Relaxed crystal structures

Mn6Sc2O9 (P-31m), relaxed in HSE06:
{"group": "P-31m", "cell": {"a": 5.419, "c": 7.633}, "sites": [["Sc", "2c", "1/3", "2/3", 0], ["Mn", "6k", 0.6745, 0, 0.3316], ["O", "6k", 0.3695, 0, 0.1637], ["O", "1b", 0, 0, 0.5], ["O", "2d", "1/3", "2/3", 0.5]]}

Mg3MnO5 (C2/m), relaxed in HSE06:
{"group": "C2/m", "cell": {"a": 5.165, "b": 14.367, "c": 5.109, "beta": 109.66}, "sites": [["Mg", "2b", 0, 0.5, 0], ["Mg", "2c", 0, 0, 0.5], ["Mg", "4g", 0, 0.2965, 0], ["Mg", "4h", 0, 0.1957, 0.5], ["Mn", "4h", 0, 0.3988, 0.5], ["O", "4i", 0.293, 0, 0.2915], ["O", "8j", 0.276, 0.1002, 0.7241], ["O", "8j", 0.2779, 0.1987, 0.2679]]}

Mg7Mn2O10 (C2), relaxed in HSE06:
{"group": "C2", "cell": {"a": 5.175, "b": 14.634, "c": 5.168, "beta": 109.7}, "sites": [["Mn", "2b", 0, 0.5, 0.5], ["Mn", "2a", 0, 0.1934, 0], ["Mg", "2a", 0, 0.4028, 0], ["Mg", "2a", 0, 0.5981, 0], ["Mg", "2a", 0, 0.8086, 0], ["Mg", "2b", 0, 0.0971, 0.5], ["Mg", "2b", 0, 0.2994, 0.5], ["Mg", "2b", 0, 0.7031, 0.5], ["Mg", "2b", 0, 0.9042, 0.5], ["O", "4c", 0.2777, 0.0009, 0.7226], ["O", "4c", 0.2763, 0.0973, 0.2761], ["O", "4c", 0.2738, 0.902, 0.2725], ["O", "4c", 0.2487, 0.2, 0.7492], ["O", "4c", 0.2405, 0.8029, 0.7519]]}

Mn6In2O9 (P-31m), relaxed in r2SCAN:
{"group": "P-31m", "cell": {"a": 5.445, "c": 7.748}, "sites": [["In", "2c", "1/3", "2/3", 0], ["Mn", "6k", 0.6747, 0, 0.3358], ["O", "6k", 0.3635, 0, 0.1738], ["O", "1b", 0, 0, 0.5], ["O", "2d", "1/3", "2/3", 0.5]]}

Mn6In2O9 (P-31m), relaxed in r2SCAN+U:
{"group": "P-31m", "cell": {"a": 5.472, "c": 7.764}, "sites": [["In", "2c", "1/3", "2/3", 0], ["Mn", "6k", 0.6743, 0, 0.3349], ["O", "6k", 0.3639, 0, 0.1722], ["O", "1b", 0, 0, 0.5], ["O", "2d", "1/3", "2/3", 0.5]]}

Mn5Sc2O8 (Cmmm), relaxed in HSE06:
{"group": "Cmmm", "cell": {"a": 8.868, "b": 6.21, "c": 6.29}, "sites": [["Sc", "2b", 0.5, 0, 0], ["Sc", "2c", 0.5, 0, 0.5], ["Mn", "2d", 0, 0, 0.5], ["Mn", "8m", 0.25, 0.25, 0.2404], ["O", "4g", 0.2698, 0, 0], ["O", "4h", 0.2521, 0, 0.5], ["O", "8n", 0, 0.272, 0.2615]]}

Mn3Sc2O6 (C2/m), relaxed in HSE06:
{"group": "C2/m", "cell": {"a": 5.353, "b": 9.61, "c": 5.289, "beta": 107.48}, "sites": [["Mn", "4g", 0, 0.3371, 0], ["Mn", "2d", 0, 0.5, 0.5], ["Sc", "4h", 0, 0.1617, 0.5], ["O", "4i", 0.2469, 0, 0.7212], ["O", "8j", 0.2632, 0.1861, 0.2691]]}

Ni3MnO5 (C2/m), relaxed in r2SCAN+U:
{"group": "C2/m", "cell": {"a": 5.15, "b": 14.391, "c": 5.081, "beta": 109.63}, "sites": [["Ni", "2b", 0, 0.5, 0], ["Ni", "2c", 0, 0, 0.5], ["Ni", "4g", 0, 0.2962, 0], ["Ni", "4h", 0, 0.1964, 0.5], ["Mn", "4h", 0, 0.3989, 0.5], ["O", "4i", 0.2883, 0, 0.2893], ["O", "8j", 0.2753, 0.1001, 0.7284], ["O", "8j", 0.2746, 0.1989, 0.2668]]}

NiMnO3 (R3c), relaxed in HSE06:
{"group": "R3c", "cell": {"a": 4.92, "c": 13.263}, "sites": [["Mn", "6a", 0, 0, 0], ["Ni", "6a", 0, 0, 0.2964], ["O", "18b", 0.0462, 0.3447, 0.0684]]}

NiMnO3 (C2/m), relaxed in HSE06:
{"group": "C2/m", "cell": {"a": 5.06, "b": 8.475, "c": 5.141, "beta": 110.88}, "sites": [["Ni", "2b", 0, 0.5, 0], ["Ni", "2c", 0, 0, 0.5], ["Mn", "4h", 0, 0.3304, 0.5], ["O", "4i", 0.2949, 0, 0.2821], ["O", "8j", 0.2617, 0.1698, 0.7077]]}
